Crystal record: K3Ag2AuAs2 (P1)

K3Ag2AuAs2 was derived from K3Au3As2 (R-3m; itself a constructed crystal) by replacing 66.7% of the Au by Ag in an ordered pattern, then rearranging the Ag and Au atoms into a pattern of space group P1.

HSE06: hybrid DFT (VASP), gave the structure
r2SCAN: meta-GGA DFT (VASP), relaxed for itself
PET-OMat-S: machine-learned potential, relaxed for itself

Computing times, on virtual CPUs of a shared AMD EPYC server
Method | k-points | One run
HSE06 (VASP) | 2×2×2 | 8.7 min on 16 CPUs
r2SCAN (VASP) | 4×4×3 | 4.3 min on 8 CPUs
PET-OMat-S | n/a | under 1 s on 1 CPU
One run is the wall time to compute the 16-atom cell from scratch, at fixed geometry with those k-points, plus any analysis of its bands, orbitals and charges, which differs between methods. Semilocal runs correct the energies, forces and stresses of HSE06 (VASP) for a coarse k-mesh, and a single run's time leaves them out.

The HSE06 k-mesh is coarse, which can put its gap about 0.1 eV off.

The crystal is triclinic, P1 (No. 1), with a = 6.078 Å, b = 7.921 Å, c = 9.935 Å, α = 72.1°, β = 88.6°, γ = 89.4°. Its sites are K (0.998, 0.993, 0.003), (0.503, 0.508, 0.497), (0.997, 0.821, 0.413), (0.502, 0.317, 0.906), (0.999, 0.179, 0.590), (0.501, 0.684, 0.091); As (0.996, 0.512, 0.255), (0.504, 0.000, 0.750), (0.999, 0.490, 0.747), (0.501, 0.998, 0.246); Ag (0.749, 0.255, 0.249), (0.252, 0.744, 0.751), (0.248, 0.256, 0.248), (0.002, 0.498, 0.002); Au (0.753, 0.743, 0.755), (0.496, 0.004, 0.497).

Property | HSE06 | r2SCAN | PET-OMat-S
Band gap (eV) | 1.70 | 1.21 | n/a
Formation energy (eV/atom) | −0.464 | −0.501 | −0.414
Volume per atom (Å³) | 28.43 | 27.59 | 28.97
Bulk modulus (GPa) | n/a | n/a | 22
Harmonic-mean electron mass (m_e) | n/a | 0.269 | n/a

In HSE06 the gap is direct in this ordered cell; the valence edge is mainly As p, Ag d and Au d.

At 0 K, PET-OMat-S finds no imaginary vibration in a supercell of 64 atoms.